Relaxed crystal structures

Cr2N (Pnnm), relaxed in r2SCAN:
{"group": "Pnnm", "cell": {"a": 4.534, "b": 4.911, "c": 2.827}, "sites": [["Cr", "4g", 0.2419, 0.3324, 0], ["N", "2a", 0, 0, 0]]}
